Relaxed crystal structures

EuMgPd (Pnma), relaxed in PBE:
{"group": "Pnma", "cell": {"a": 7.48, "b": 4.382, "c": 8.681}, "sites": [["Eu", "4c", 0.0332, 0.25, 0.1771], ["Mg", "4c", 0.1368, 0.25, 0.5604], ["Pd", "4c", 0.2689, 0.25, 0.8756]]}

EuMgPd2 (Fm-3m), relaxed in PBE:
{"group": "Fm-3m", "cell": {"a": 6.889}, "sites": [["Eu", "4a", 0, 0, 0], ["Mg", "4b", 0.5, 0.5, 0.5], ["Pd", "8c", 0.25, 0.25, 0.25]]}

EuMgPd2 (P63/mmc), relaxed in PBE:
{"group": "P6_3/mmc", "cell": {"a": 4.567, "c": 9.476}, "sites": [["Eu", "2c", "1/3", "2/3", 0.25], ["Mg", "2a", 0, 0, 0], ["Pd", "4f", "1/3", "2/3", 0.5774]]}

Eu2MgPd2 (Immm), relaxed in PBE:
{"group": "Immm", "cell": {"a": 9.154, "b": 5.995, "c": 4.423}, "sites": [["Mg", "2a", 0, 0, 0], ["Eu", "4f", 0.2003, 0.5, 0], ["Pd", "4h", 0, 0.2641, 0.5]]}

Mg2Pd (Fm-3m), relaxed in PBE:
{"group": "Fm-3m", "cell": {"a": 6.321}, "sites": [["Pd", "4a", 0, 0, 0], ["Mg", "8c", 0.25, 0.25, 0.25]]}

Mg3Pd (Fm-3m), relaxed in PBE:
{"group": "Fm-3m", "cell": {"a": 6.653}, "sites": [["Pd", "4a", 0, 0, 0], ["Mg", "4b", 0.5, 0.5, 0.5], ["Mg", "8c", 0.25, 0.25, 0.25]]}

Mg4Pd (P4/nbm), relaxed in PBE:
{"group": "P4/nbm", "origin": 1, "cell": {"a": 6.213, "c": 5.658}, "sites": [["Pd", "2a", 0, 0, 0], ["Mg", "8m", 0.1738, 0.6738, 0.253]]}

Mg3Pd (Pnma), relaxed in PBE:
{"group": "Pnma", "cell": {"a": 7.31, "b": 8.279, "c": 5.371}, "sites": [["Pd", "4c", 0.8729, 0.25, 0.9171], ["Mg", "4c", 0.0264, 0.25, 0.3966], ["Mg", "8d", 0.1709, 0.0562, 0.8774]]}

Mg3Pd (Cmcm), relaxed in PBE:
{"group": "Cmcm", "cell": {"a": 3.951, "b": 9.813, "c": 8.321}, "sites": [["Mg", "4c", 0, 0.4481, 0.25], ["Pd", "4c", 0, 0.7503, 0.25], ["Mg", "8f", 0, 0.1468, 0.0614]]}

Mg8Pd (I4/mmm), relaxed in PBE:
{"group": "I4/mmm", "cell": {"a": 10.105, "c": 3.692}, "sites": [["Pd", "2a", 0, 0, 0], ["Mg", "8h", 0.3472, 0.3472, 0], ["Mg", "8i", 0.3316, 0, 0]]}

Mg6Pd (Cmcm), relaxed in PBE:
{"group": "Cmcm", "cell": {"a": 8.481, "b": 7.412, "c": 9.392}, "sites": [["Pd", "4c", 0, 0.467, 0.25], ["Mg", "8e", 0.3243, 0, 0], ["Mg", "8f", 0, 0.1614, 0.0879], ["Mg", "8g", 0.3168, 0.2908, 0.25]]}
